Relaxed structures: Ima2 Ba2In2O5(100) on Amm2 BaTiO3(010)

2 cells of Ba2In2O5(100) on 3 of BaTiO3(010), with [001] along [001]; the film is strained by −2.5% and −4.7% in the plane and +4.0% along its normal. The learned potential PET-MAD placed the film on the substrate, for up to three pairs of terminations. DFT then relaxed up to 6 Å on each side of the interface, with the rest of the substrate held and the rest of the film rigid, and the same atoms of each slab alone.

The strained slab of Ima2 Ba2In2O5(100) alone (24 Ba, 24 In and 60 O atoms), relaxed in r2SCAN+rVV10:
108
Lattice="0 5.6833 0 -11.9147 0 0 0 0 40.32" pbc="T T F"
O -7.132 3.35 6.684
In -5.21 3.327 7.196
O -3.535 4.268 7.315
In -8.386 4.806 7.355
O -10.074 3.967 7.92
O -7.549 0.036 8.971
O -5.147 2.644 9.171
Ba -2.198 2.983 9.235
O -1.808 0.331 9.278
Ba -11.168 0.009 9.434
Ba -4.729 0.04 9.476
Ba -7.839 2.666 9.565
O -9.512 1.344 11.15
O -0.461 4.175 11.242
O -9.403 4.177 11.318
O -3.429 4.223 11.322
In -1.952 0.03 11.361
In -7.945 5.632 11.369
O -3.525 1.387 11.473
In -4.969 2.823 11.465
O -6.458 4.232 11.527
O -6.52 1.411 11.592
In -10.906 2.81 11.658
O -0.41 1.355 11.788
Ba -7.983 2.808 13.352
Ba -2.026 2.808 13.352
Ba -10.848 5.644 13.356
Ba -4.891 5.644 13.356
O -8.189 0.064 13.842
O -2.232 0.064 13.842
O -10.666 2.887 13.836
O -4.709 2.887 13.836
O -11.608 0.57 15.79
O -5.651 0.57 15.79
In -11.246 2.639 15.789
In -5.289 2.639 15.789
O -7.236 3.41 15.79
O -1.278 3.41 15.79
In -7.598 5.476 15.789
In -1.64 5.476 15.789
O -8.19 0.066 17.736
O -2.233 0.066 17.736
O -10.662 2.892 17.739
O -4.705 2.892 17.739
Ba -7.986 2.804 18.228
Ba -2.028 2.804 18.228
Ba -10.847 5.645 18.222
Ba -4.89 5.645 18.222
O -6.417 1.376 20.019
O -0.46 1.376 20.019
O -6.453 4.222 20.014
O -0.495 4.222 20.014
In -10.906 2.818 20.128
In -4.948 2.818 20.128
In -7.927 5.658 20.131
In -1.969 5.658 20.131
O -9.43 1.382 20.244
O -3.472 1.382 20.244
O -9.398 4.219 20.241
O -3.44 4.219 20.241
Ba -7.869 2.802 22.037
Ba -1.912 2.802 22.037
Ba -10.962 5.65 22.033
Ba -5.005 5.65 22.033
O -7.688 0.045 22.517
O -1.73 0.045 22.517
O -11.168 2.906 22.523
O -5.21 2.906 22.523
O -10.214 0.568 24.471
O -4.257 0.568 24.471
In -10.576 2.634 24.47
In -4.619 2.634 24.47
O -8.63 3.412 24.47
O -2.672 3.412 24.47
In -8.268 5.48 24.469
In -2.31 5.48 24.469
O -7.684 0.05 26.419
O -1.726 0.05 26.419
O -11.169 2.907 26.416
O -5.212 2.907 26.416
Ba -7.868 2.803 26.903
Ba -1.911 2.803 26.903
Ba -10.964 5.646 26.908
Ba -5.007 5.646 26.908
O -9.428 1.398 28.684
O -3.47 1.398 28.684
In -10.902 2.817 28.655
In -4.945 2.817 28.655
O -9.427 4.234 28.698
O -3.469 4.234 28.698
O -6.378 1.385 28.92
O -0.421 1.385 28.92
O -6.408 4.214 28.948
O -0.451 4.214 28.948
In -7.912 5.658 28.974
In -1.954 5.658 28.974
Ba -10.787 5.661 30.686
Ba -4.83 5.661 30.686
Ba -7.986 2.814 30.91
Ba -2.029 2.814 30.91
O -8.153 5.679 31.053
O -2.195 5.679 31.053
O -10.631 2.809 31.439
O -4.674 2.809 31.439
In -11.421 2.825 33.25
In -5.464 2.825 33.25
O -7.308 2.837 33.691
O -1.351 2.837 33.691
